Relaxed point defects in Sc2Si2O7 (Fd-3m)

Each is one defect in a periodic cell, named by the atoms that it adds and removes. Nearby atoms may have rearranged, and its site needn't be the most stable one. Unless it was free, the lattice is the bulk crystal's, which may come from another functional.

One interstitial Sb atom (O56SbSc16Si16, charge -3), loosely relaxed in r2SCAN:
89
Lattice="0 9.2863 0 -9.2863 0 0 0 0 9.2863" pbc="T T T"
Sc -0.105 0.04 0.049
Sc -4.664 4.503 0.023
Si -0.105 4.66 0.043
Sc -2.304 6.936 0.024
O -5.844 8.191 0.594
O -1.319 3.474 0.691
O -6.421 3.702 0.848
O -3.622 2.846 1.03
O -5.402 1.175 1.09
O -8.247 1.316 1.08
O -3.435 5.813 1.074
O -0.743 5.928 1.144
O -8.209 7.767 1.099
O -3.463 8.505 1.055
O -1.733 1.139 1.19
O -6.482 6.035 1.24
O -8.593 4.108 1.394
O -1.163 8.177 1.655
Si -7.238 4.689 2.089
Sc -4.791 7.003 2.15
Sc -7.079 0.239 2.33
Sc -0.153 2.383 2.328
Si 0 7.039 2.304
Si -2.373 9.188 2.329
Si -4.528 2.035 2.391
Sc -2.466 4.478 2.351
O -3.777 0.641 2.887
Sb -5.137 4.256 2.926
O -8.044 5.909 3.043
O -5.967 8.351 3.265
O -3.227 2.781 3.357
O -8.635 8.237 3.435
O -1.287 0.687 3.53
O -5.932 1.592 3.464
O -7.776 3.458 3.489
O -2.911 7.928 3.473
O -1.054 3.585 3.6
O -0.941 6.359 3.57
O -8.252 1.207 3.967
O -2.997 5.583 4.144
O -5.136 6.564 4.168
Si -0.06 0.026 4.647
Si -7.048 2.295 4.649
Sc -9.145 4.737 4.58
Sc -7.036 7.18 4.558
Sc -4.521 8.83 4.582
Si -2.132 6.911 4.685
Sc -2.134 2.361 4.857
Si -4.388 5.081 4.915
O -5.952 3.363 5.418
O -1.154 8.155 5.358
O -3.484 1.003 5.674
O -6.368 1.064 5.754
O -3.44 3.937 5.845
O -7.978 5.854 5.818
O -8.142 8.601 5.766
O -0.678 1.138 5.868
O -8.194 2.993 5.855
O -1.461 5.815 5.925
O -3.408 7.513 5.858
O -5.241 5.572 6.214
O -5.807 8.022 6.276
O -1.151 3.463 6.41
Sc -4.775 2.238 6.654
Si -6.977 9.231 6.914
Si -0.002 2.312 7.035
Sc -6.943 4.539 6.975
Si -2.292 4.615 7.045
Sc -9.227 6.892 7.034
Sc -2.381 9.224 6.969
Si -4.647 6.902 7.097
O -8.143 1.114 7.626
O -3.398 5.817 7.717
O -5.684 3.356 7.946
O -5.788 0.625 8.024
O -2.998 3.463 8.132
O -7.658 8.096 8.063
O -3.976 8.122 8.082
O -1.138 8.117 8.106
O -1.166 1.608 8.171
O -8.609 3.445 8.233
O -1.154 5.303 8.171
O -5.798 6.28 8.262
O -3.473 1.081 8.54
O -8.168 5.804 8.635
Sc -6.901 2.159 9.076
Si -4.656 9.267 9.234
Si -2.399 2.281 9.251
Si -7.014 7.03 9.275

One interstitial Sb atom (O56SbSc16Si16, charge -1), loosely relaxed in r2SCAN:
89
Lattice="0 9.2863 0 -9.2863 0 0 0 0 9.2863" pbc="T T T"
Sc -4.775 4.633 0.029
O -1.282 3.604 0.537
O -5.74 8.063 0.664
O -7.659 0.68 1.001
O -3.565 3.06 1.046
O -3.56 5.864 1.017
O -0.745 5.886 1.045
O -5.24 1.155 1.115
O -1.79 1.214 1.095
O -8.181 4.116 1.103
O -6.286 5.776 1.144
O -8.116 7.553 1.124
O -3.456 8.599 1.138
Sb -9.284 2.326 1.51
O -5.914 3.442 1.595
O -1.104 8.247 1.602
Si -4.687 2.325 2.225
Sc -4.626 7.045 2.226
Si -0.015 7.013 2.225
Si -2.315 0.037 2.313
Si -7.011 4.647 2.327
Sc -2.411 4.751 2.258
Sc -6.951 9.254 2.521
O -3.486 1.214 2.941
O -8.188 5.807 2.953
O -4.098 3.574 3.342
O -1.255 6.414 3.347
O -5.767 1.628 3.459
O -1.384 3.707 3.486
O -5.879 5.337 3.482
O -8.595 8.084 3.469
O -5.732 8.056 3.536
O -3.023 8.188 3.467
O -1.173 0.637 3.557
O -7.6 3.483 3.551
O -3.541 5.861 3.887
O -7.947 0.98 4.095
Sc -0.093 2.411 4.235
Sc -2.682 2.468 4.436
Sc -0.154 5 4.458
Si -4.684 4.692 4.585
Si -2.371 7.002 4.591
Si -6.81 2.293 4.665
Sc -6.905 6.903 4.681
Si -9.266 9.133 4.67
Sc -4.596 9.229 4.707
O -5.755 3.474 5.324
O -1.159 8.074 5.325
O -3.492 4.005 5.698
O -1.689 5.808 5.7
O -6.178 1.126 5.819
O -0.556 1.068 5.838
O -3.403 1.163 5.779
O -8.031 2.887 5.839
O -8.118 5.745 5.79
O -5.331 5.807 5.776
O -3.494 7.654 5.772
O -8.095 8.504 5.822
O -1.118 3.445 6.179
O -5.785 8.099 6.287
Sc -7.003 4.582 6.932
Si -2.32 4.632 6.851
Sc -2.295 0.026 6.953
Si -9.278 2.305 6.998
Sc -4.621 2.284 6.953
Si -4.632 6.938 6.957
Sc -9.225 6.976 6.952
Si -6.932 9.25 6.972
O -8.107 1.142 7.639
O -3.461 5.803 7.569
O -3.025 3.467 7.987
O -1.157 5.351 7.998
O -5.793 0.643 8.113
O -1.207 1.655 8.067
O -5.818 3.44 8.084
O -8.626 3.528 8.066
O -5.791 6.254 8.113
O -7.616 8.11 8.113
O -3.939 8.113 8.101
O -1.12 8.13 8.086
O -3.505 1.15 8.526
O -8.117 5.825 8.526
Sc -6.992 2.206 9.224
Si -2.433 2.354 9.17
Si -0.026 4.755 9.175
Sc -2.349 6.961 9.163
Sc -9.216 0.021 9.25
Si -6.948 6.962 9.28
Si -4.64 9.268 9.278

One interstitial Sb atom (O56SbSc16Si16, charge +1), loosely relaxed in r2SCAN:
89
Lattice="0 9.2863 0 -9.2863 0 0 0 0 9.2863" pbc="T T T"
Sb -8.443 0.024 0.02
Si -4.658 0.014 0.011
Sc -1.782 0.023 0.024
Si -2.366 2.537 0.045
Si -9.217 4.641 0.013
Sc -6.921 2.315 0.095
Sc -4.717 4.629 0.095
O -1.185 3.588 0.722
O -5.724 8.078 0.666
O -3.479 5.835 1.148
O -0.667 5.881 1.089
O -8.046 7.531 1.147
O -5.312 1.179 1.176
O -3.539 3.109 1.189
O -8.126 4.081 1.192
O -6.223 5.784 1.18
O -3.466 8.712 1.222
O -1.776 1.402 1.402
O -7.967 1.636 1.634
O -5.823 3.501 1.679
O -1.221 8.185 1.713
Sc -6.927 0.09 2.315
Sc -4.611 7.032 2.294
Si -0.006 7.001 2.307
Si -4.672 2.358 2.357
Sc -0.164 2.382 2.389
Si -6.989 4.66 2.357
Sc -2.377 4.708 2.4
Si -2.369 0.044 2.537
O -8.126 5.851 3.028
O -3.542 1.188 3.107
O -1.171 6.291 3.426
O -8.585 8.188 3.418
O -5.825 1.68 3.499
O -3.98 3.505 3.506
O -5.803 5.355 3.498
O -3.029 8.133 3.545
O -5.777 8.154 3.47
O -1.188 0.721 3.587
O -7.662 3.558 3.555
O -1.239 3.577 3.578
O -3.47 5.797 3.954
O -8.131 1.196 4.079
Si -9.219 0.012 4.64
Sc -4.721 0.104 4.623
Sc -9.228 4.653 4.63
Sc -6.912 6.94 4.588
Si -2.29 6.911 4.616
Si -6.992 2.36 4.658
Sc -2.369 2.399 4.715
Si -4.656 4.658 4.658
O -1.08 8.066 5.247
O -5.804 3.498 5.356
O -3.483 1.148 5.834
O -6.225 1.181 5.78
O -8.129 3.031 5.848
O -3.472 3.954 5.799
O -8.043 5.783 5.781
O -5.286 5.815 5.812
O -1.578 5.759 5.758
O -3.402 7.593 5.803
O -8.055 8.558 5.774
O -0.672 1.09 5.879
O -5.699 8.14 6.249
O -1.174 3.425 6.292
Sc -2.235 9.1 6.604
Sc -6.931 4.577 6.945
Si -2.289 4.617 6.911
Sc -9.161 6.938 6.931
Si -6.85 9.281 6.858
Sc -4.613 2.303 7.025
Si -0.008 2.309 6.998
Si -4.574 6.965 6.964
O -8.047 1.148 7.525
O -3.401 5.804 7.594
O -7.497 8.024 8.021
O -1.223 7.954 7.953
O -5.724 0.669 8.074
O -3.029 3.546 8.135
O -1.08 5.247 8.066
O -5.698 6.252 8.139
O -1.217 1.713 8.187
O -8.584 3.422 8.184
O -5.778 3.473 8.153
O -3.865 8.153 8.151
O -8.055 5.776 8.557
O -3.464 1.222 8.711
Sc -2.228 6.602 9.102
Si -6.85 6.861 9.279

One interstitial Sb atom (O56SbSc16Si16, charge +3), loosely relaxed in r2SCAN:
89
Lattice="0 9.2863 0 -9.2863 0 0 0 0 9.2863" pbc="T T T"
Sb -7.007 0.04 0.043
Si -2.374 2.4 0.027
Si -0.084 4.689 0.035
Sc -0.38 0.213 0.205
Sc -7.191 2.722 0.224
O -5.651 7.966 0.509
O -1.251 3.564 0.754
O -5.287 1.086 1.082
O -3.585 3.024 1.139
O -3.51 5.824 1.125
O -0.719 5.9 1.146
O -8.059 7.59 1.09
O -6.263 5.729 1.167
O -3.409 8.576 1.159
O -1.769 1.267 1.266
O -8.237 4.104 1.266
O -8.351 1.421 1.405
O -5.91 3.457 1.691
O -1.133 8.235 1.687
Si -4.695 2.322 2.321
Sc -4.665 6.956 2.31
Si -0.001 7.02 2.318
Si -2.375 0.027 2.397
Si -7.005 4.686 2.402
Sc -2.381 4.732 2.372
Sc -0.229 2.445 2.467
Sc -7.192 0.224 2.716
O -3.587 1.137 3.02
O -8.117 5.899 3.036
O -5.853 8.17 3.402
O -5.909 1.687 3.459
O -4.008 3.477 3.478
O -5.807 5.347 3.49
O -1.163 6.33 3.474
O -3.028 8.124 3.488
O -8.66 8.231 3.456
O -1.252 0.753 3.564
O -7.717 3.57 3.569
O -1.293 3.619 3.618
O -3.484 5.801 3.944
O -8.24 1.268 4.096
Si -4.634 4.63 4.63
Sc -6.905 6.904 4.607
Si -2.317 6.954 4.633
Sc -4.584 9.241 4.586
Si -0.083 0.033 4.689
Si -7.007 2.403 4.686
Sc -2.374 2.379 4.748
Sc -0.023 4.712 4.689
O -5.807 3.491 5.345
O -1.177 8.128 5.34
O -6.265 1.168 5.73
O -8.14 8.579 5.731
O -3.512 1.127 5.823
O -3.484 3.947 5.803
O -8.091 5.828 5.825
O -5.305 5.78 5.777
O -1.622 5.803 5.801
O -3.462 7.625 5.78
O -0.719 1.147 5.898
O -8.115 3.035 5.9
O -5.765 8.08 6.155
O -1.166 3.474 6.33
Si -6.925 9.237 6.682
Sc -6.913 4.604 6.905
Si -4.603 6.918 6.916
Sc -2.295 9.223 6.899
Sc -4.668 2.311 6.956
Si -0.002 2.322 7.019
Si -2.316 4.635 6.953
Sc -0.007 6.959 6.961
O -8.06 1.09 7.598
O -3.461 5.783 7.623
O -5.654 0.508 7.967
O -7.48 7.968 7.967
O -3.029 3.492 8.124
O -1.177 5.343 8.127
O -5.764 6.156 8.078
O -3.845 8.081 8.077
O -1.135 1.69 8.232
O -5.853 3.405 8.168
O -8.66 3.459 8.229
O -1.093 8.168 8.165
O -3.41 1.163 8.575
O -8.139 5.731 8.576
Sc -4.582 4.593 9.233
Si -6.924 6.681 9.237
Sc -2.292 6.902 9.226
Si -4.365 9.24 9.238

One interstitial Sb atom (O56SbSc16Si16, charge +5), relaxed in r2SCAN:
89
Lattice="0 9.2863 0 -9.2863 0 0 0 0 9.2863" pbc="T T T"
Sb -9.265 2.295 0.033
Si -6.897 6.912 0.03
Si -4.595 9.216 0.03
Sc -6.493 2.162 0.158
Sc -9.13 8.811 0.156
O -1.332 3.649 0.477
O -5.716 8.035 0.747
O -1.456 1.301 1.029
O -8.269 3.771 1.027
O -6.319 5.667 1.12
O -3.494 5.813 1.126
O -3.35 8.637 1.121
O -8.107 1.137 1.191
O -3.552 3.02 1.151
O -0.7 5.869 1.151
O -5.241 1.05 1.273
O -8.018 7.559 1.272
O -5.833 3.386 1.698
O -1.068 8.15 1.696
Sc -2.359 4.679 2.328
Si -4.598 2.294 2.393
Si -6.929 4.588 2.363
Si -9.262 6.916 2.393
Sc -4.607 6.928 2.361
Sc -6.886 9.202 2.409
Si -2.267 9.25 2.362
Sc -9.133 2.165 2.803
O -3.352 1.203 2.972
O -8.171 5.669 2.971
O -1.162 3.48 3.419
O -1.071 0.629 3.466
O -7.598 3.391 3.467
O -3.961 3.496 3.479
O -5.817 5.319 3.476
O -1.177 6.278 3.478
O -5.764 8.083 3.528
O -3 8.135 3.475
O -5.719 1.577 3.575
O -8.545 8.037 3.574
O -3.503 5.822 3.931
O -8.019 1.051 4.055
Sc -2.43 2.408 4.6
Si -4.665 4.672 4.626
Sc -0.084 4.746 4.597
Si -2.352 6.984 4.626
Si -6.898 2.294 4.699
Sc -6.927 6.928 4.687
Si -9.261 9.217 4.698
Sc -4.604 9.249 4.681
O -5.812 3.496 5.333
O -1.176 8.13 5.332
O -0.698 1.169 5.748
O -8.138 3.017 5.748
O -3.493 1.197 5.798
O -3.528 4.002 5.762
O -8.164 5.812 5.797
O -5.358 5.821 5.788
O -1.682 5.846 5.762
O -3.502 7.678 5.788
O -6.319 1.202 5.943
O -8.168 8.636 5.941
O -1.243 3.56 6.138
O -5.814 8.133 6.291
Si -0.109 2.427 6.682
Sc -4.69 2.406 6.864
Sc -6.965 4.677 6.932
Si -2.395 4.714 6.894
Si -4.663 6.983 6.938
Sc -0.09 7.008 6.862
Sc -2.358 9.282 6.932
Si -6.926 9.244 7.022
O -3.527 5.847 7.607
O -8.267 1.299 7.847
O -1.33 1.848 7.965
O -8.817 3.648 7.964
O -3.154 3.56 8.048
O -1.242 5.472 8.048
O -5.873 3.478 8.132
O -5.811 6.277 8.114
O -3.958 8.13 8.114
O -1.159 8.19 8.131
O -5.828 0.625 8.221
O -7.593 8.146 8.221
O -3.549 1.171 8.593
O -8.138 5.865 8.593
Si -2.614 2.428 9.183
Sc -4.69 4.746 9.204
Si -0.109 4.931 9.183
Sc -2.427 7.01 9.203

One interstitial Sb atom (O56SbSc16Si16, charge -2, atomic moments summing to 0.8 μB), loosely relaxed in r2SCAN:
89
Lattice="0 9.2863 0 -9.2863 0 0 0 0 9.2863" pbc="T T T"
Sc -4.759 4.651 0.016
O -1.236 3.558 0.567
O -5.735 8.059 0.65
O -7.545 0.595 0.829
O -3.554 5.868 1.038
O -5.214 1.176 1.107
O -1.873 1.213 1.108
O -3.562 3.083 1.054
O -8.173 4.193 1.108
O -6.275 5.798 1.147
O -0.76 5.882 1.054
O -8.128 7.545 1.132
O -3.478 8.592 1.141
Sb -9.184 2.206 1.514
O -5.902 3.468 1.599
O -1.141 8.225 1.607
Si -4.69 2.337 2.229
Sc -2.392 4.718 2.237
Sc -4.653 7.037 2.229
Si -0.031 7.01 2.232
Si -2.338 0.043 2.312
Si -7.017 4.662 2.321
Sc -7.015 9.282 2.48
O -3.517 1.204 2.966
O -8.177 5.834 2.975
O -5.788 1.647 3.446
O -4.09 3.572 3.353
O -1.256 6.402 3.359
O -1.375 3.694 3.484
O -5.868 5.352 3.475
O -8.624 8.098 3.463
O -5.773 8.091 3.504
O -3.04 8.176 3.465
O -1.212 0.627 3.58
O -7.596 3.52 3.572
O -3.538 5.854 3.894
O -7.947 0.975 4.105
Sc -0.083 2.4 4.208
Sc -2.671 2.457 4.449
Sc -0.143 4.984 4.468
Si -4.679 4.693 4.589
Si -2.375 6.995 4.596
Si -6.813 2.307 4.663
Sc -6.92 6.916 4.665
Si 0.001 9.134 4.677
Sc -4.609 9.24 4.681
O -5.751 3.479 5.322
O -1.166 8.068 5.327
O -3.489 4.002 5.71
O -1.688 5.803 5.711
O -6.177 1.133 5.807
O -3.413 1.145 5.785
O -0.568 1.072 5.835
O -8.035 2.895 5.832
O -8.11 5.753 5.795
O -5.333 5.808 5.774
O -3.499 7.65 5.77
O -8.103 8.503 5.816
O -1.116 3.443 6.186
O -5.787 8.101 6.273
Sc -6.997 4.587 6.936
Si -2.315 4.63 6.866
Sc -2.296 0.033 6.974
Si -9.267 2.299 7.001
Sc -4.624 2.272 6.962
Si -4.632 6.942 6.951
Sc -9.217 6.975 6.967
Si -6.934 9.256 6.972
O -8.1 1.143 7.615
O -3.467 5.801 7.578
O -3.012 3.47 8.006
O -1.158 5.338 8.017
O -5.766 0.638 8.084
O -1.2 1.653 8.075
O -8.619 3.526 8.07
O -5.786 3.466 8.066
O -5.792 6.254 8.106
O -7.602 8.091 8.092
O -3.935 8.115 8.099
O -1.141 8.106 8.073
O -3.502 1.156 8.517
O -8.124 5.831 8.523
Sc -6.969 2.248 9.247
Si -2.42 2.349 9.194
Si -0.019 4.742 9.197
Sc -2.348 6.99 9.203
Sc -9.223 0.002 9.267
Si -6.951 6.968 9.275
Si -4.647 9.274 9.273

One interstitial Sb atom (O56SbSc16Si16, atomic moments summing to 0.9 μB), loosely relaxed in r2SCAN:
89
Lattice="0 9.2863 0 -9.2863 0 0 0 0 9.2863" pbc="T T T"
Sb -8.506 0.016 0.011
Si -4.684 0.025 0.023
Si -2.359 2.51 0.047
Si -9.21 4.628 0.009
Sc -6.932 2.304 0.094
Sc -4.691 4.649 0.082
O -1.171 3.564 0.719
O -5.748 8.089 0.671
O -0.651 5.846 1.109
O -8.065 7.522 1.134
O -5.331 1.189 1.186
O -3.525 3.115 1.203
O -8.112 4.075 1.187
O -6.221 5.792 1.181
O -3.483 5.845 1.171
O -3.517 8.73 1.259
O -1.785 1.371 1.371
O -7.973 1.644 1.641
O -5.812 3.509 1.685
O -1.242 8.153 1.714
Sc -6.939 0.091 2.306
Sc -4.612 7.045 2.294
Si -0.013 6.993 2.304
Si -4.669 2.366 2.365
Sc -0.195 2.362 2.37
Si -6.98 4.661 2.355
Sc -2.38 4.71 2.399
Si -2.362 0.046 2.509
O -8.12 5.85 3.025
O -3.527 1.202 3.113
O -1.167 6.283 3.434
O -8.581 8.19 3.399
O -5.815 1.685 3.507
O -3.978 3.515 3.516
O -5.8 5.361 3.504
O -3.024 8.144 3.549
O -5.779 8.167 3.476
O -1.175 0.718 3.563
O -7.654 3.56 3.556
O -1.236 3.571 3.572
O -3.466 5.807 3.964
O -8.117 1.191 4.072
Si -9.212 0.008 4.626
Sc -4.694 0.09 4.641
Sc -9.216 4.642 4.618
Sc -6.908 6.946 4.593
Si -2.286 6.927 4.624
Si -6.982 2.358 4.659
Sc -2.374 2.4 4.715
Si -4.652 4.668 4.669
O -1.056 8.059 5.227
O -5.802 3.506 5.36
O -0.655 1.11 5.844
O -6.224 1.183 5.788
O -3.487 1.172 5.842
O -8.123 3.027 5.848
O -3.468 3.965 5.809
O -8.022 5.763 5.762
O -5.278 5.825 5.82
O -1.577 5.764 5.763
O -3.398 7.609 5.812
O -8.039 8.557 5.754
O -1.171 3.433 6.285
O -5.693 8.145 6.264
Sc -2.183 9.14 6.629
Si -2.284 4.624 6.927
Sc -9.202 6.904 6.898
Si -6.861 9.277 6.861
Sc -4.608 2.299 7.047
Si -0.015 2.306 6.99
Sc -6.93 4.577 6.952
Si -4.554 6.977 6.977
O -8.066 1.136 7.517
O -3.397 5.812 7.609
O -1.192 7.913 7.913
O -7.512 8.025 8.022
O -5.749 0.673 8.086
O -3.023 3.55 8.146
O -1.055 5.227 8.059
O -5.691 6.266 8.144
O -1.239 1.715 8.155
O -8.578 3.404 8.185
O -5.778 3.478 8.166
O -3.862 8.176 8.173
O -8.038 5.756 8.556
O -3.516 1.26 8.726
Sc -2.177 6.627 9.14
Sc -1.891 9.242 9.242
Si -6.86 6.864 9.274

One interstitial Sb atom (O56SbSc16Si16, charge +2, atomic moments summing to 0.7 μB), loosely relaxed in r2SCAN:
89
Lattice="0 9.2863 0 -9.2863 0 0 0 0 9.2863" pbc="T T T"
Si -4.713 0.047 0.043
Si -9.201 4.622 0.002
Sc -6.922 2.417 0.117
Si -2.364 2.537 0.056
Sc -4.688 4.675 0.075
O -1.158 3.563 0.713
O -5.768 8.115 0.682
O -0.629 5.848 1.089
O -8.065 7.561 1.135
O -5.365 1.205 1.201
O -3.521 3.126 1.214
O -8.098 4.02 1.183
O -6.225 5.799 1.186
O -3.46 5.858 1.157
O -3.533 8.757 1.278
O -8.085 1.414 1.411
O -1.759 1.372 1.372
O -5.815 3.513 1.685
O -1.264 8.148 1.674
Si -0.008 6.988 2.301
Sc -4.599 7.054 2.298
Sc -6.93 0.102 2.408
Si -4.662 2.369 2.369
Sc -0.125 2.372 2.381
Si -6.971 4.672 2.363
Sc -2.392 4.697 2.415
Si -2.366 0.055 2.536
O -8.123 5.839 3.012
O -3.523 1.213 3.125
O -1.168 6.283 3.423
O -8.583 8.184 3.398
O -5.817 1.684 3.51
O -7.661 3.529 3.526
O -3.98 3.518 3.52
O -1.222 3.549 3.549
O -5.804 5.359 3.512
O -5.77 8.162 3.491
O -1.161 0.713 3.562
O -3.016 8.146 3.559
O -8.103 1.186 4.016
O -3.471 5.808 3.962
Si -9.202 0.002 4.62
Sc -9.231 4.642 4.616
Sc -6.891 6.929 4.603
Si -2.286 6.913 4.615
Sc -4.693 0.086 4.667
Si -6.974 2.364 4.668
Sc -2.385 2.415 4.703
Si -4.653 4.672 4.672
O -1.055 8.056 5.235
O -5.805 3.511 5.359
O -0.634 1.091 5.846
O -6.228 1.186 5.795
O -8.125 3.013 5.838
O -3.472 3.963 5.81
O -8.039 5.766 5.764
O -5.281 5.83 5.828
O -1.572 5.759 5.758
O -3.385 7.61 5.818
O -8.033 8.564 5.755
O -3.463 1.159 5.857
O -1.171 3.422 6.285
O -5.676 8.158 6.28
Sc -2.17 9.123 6.574
Sc -6.916 4.585 6.933
Si -2.283 4.616 6.913
Sc -9.179 6.905 6.899
Si -6.855 9.282 6.876
Sc -4.601 2.304 7.049
Si -0.009 2.302 6.985
Si -4.551 6.986 6.985
O -8.067 1.135 7.558
O -3.384 5.819 7.61
O -1.2 7.949 7.948
O -7.511 8.019 8.017
O -5.769 0.684 8.111
O -3.016 3.562 8.147
O -1.053 5.236 8.055
O -1.26 1.676 8.15
O -8.58 3.403 8.179
O -5.771 3.493 8.163
O -5.673 6.284 8.159
O -3.83 8.198 8.194
O -8.032 5.756 8.562
O -3.531 1.28 8.753
Sc -2.163 6.573 9.124
Sb -8.625 9.253 9.248
Si -6.854 6.877 9.28
Sc -1.96 9.274 9.273

One interstitial Sb atom (O56SbSc16Si16, charge +4, atomic moments summing to 0.9 μB), loosely relaxed in r2SCAN:
89
Lattice="0 9.2863 0 -9.2863 0 0 0 0 9.2863" pbc="T T T"
Sb -9.253 2.285 0.042
Si -6.9 6.924 0.023
Si -4.606 9.219 0.024
Sc -6.535 2.146 0.176
Sc -9.114 8.856 0.174
O -1.322 3.641 0.497
O -5.73 8.048 0.743
O -1.609 1.263 1.064
O -8.23 3.924 1.062
O -6.294 5.698 1.124
O -3.486 5.805 1.12
O -3.38 8.612 1.125
O -3.563 3.034 1.152
O -0.715 5.881 1.152
O -7.996 1.031 1.293
O -5.225 1.061 1.263
O -8.029 7.544 1.263
O -5.84 3.389 1.687
O -1.07 8.158 1.685
Si -2.273 0 2.324
Si -6.967 4.593 2.325
Sc -2.352 4.671 2.319
Si -4.607 2.3 2.391
Si -9.269 6.925 2.39
Sc -4.602 6.921 2.355
Sc -6.86 9.17 2.441
Sc -9.116 2.148 2.756
O -3.382 1.199 2.998
O -8.167 5.7 2.996
O -1.152 3.471 3.411
O -1.072 0.64 3.456
O -7.609 3.391 3.456
O -3.961 3.498 3.48
O -5.825 5.306 3.467
O -1.179 6.279 3.479
O -2.986 8.143 3.467
O -5.731 1.58 3.562
O -8.548 8.05 3.561
O -5.729 8.048 3.562
O -3.504 5.823 3.931
O -8.03 1.061 4.068
Sc -2.42 2.403 4.597
Si -4.671 4.672 4.621
Sc -0.079 4.736 4.594
Si -2.352 6.989 4.621
Si -6.901 2.3 4.687
Sc -6.933 6.922 4.694
Si -9.269 9.22 4.687
Sc -4.597 9.255 4.686
O -5.812 3.498 5.332
O -1.179 8.13 5.331
O -0.714 1.17 5.733
O -8.139 3.033 5.733
O -3.486 1.204 5.806
O -3.525 4 5.766
O -8.17 5.804 5.806
O -5.359 5.823 5.788
O -1.68 5.844 5.766
O -3.503 7.679 5.787
O -6.294 1.199 5.912
O -8.166 8.612 5.911
O -1.23 3.548 6.151
O -5.824 8.142 6.304
Si -0.082 2.4 6.68
Sc -2.351 0.006 6.94
Sc -4.695 2.4 6.874
Sc -6.974 4.669 6.941
Si -2.389 4.707 6.902
Si -4.67 6.989 6.938
Sc -0.084 7.012 6.872
Si -6.966 9.285 7.017
O -3.524 5.844 7.61
O -8.229 1.262 7.69
O -1.321 1.827 7.972
O -8.796 3.639 7.972
O -5.881 3.469 8.141
O -3.142 3.548 8.061
O -1.23 5.46 8.061
O -5.811 6.278 8.112
O -3.96 8.13 8.113
O -1.151 8.199 8.14
O -5.837 0.638 8.22
O -7.606 8.155 8.22
O -3.561 1.171 8.578
O -8.139 5.879 8.577
Si -2.615 2.4 9.211
Sc -4.695 4.737 9.209
Si -0.082 4.932 9.21
Sc -2.419 7.013 9.208
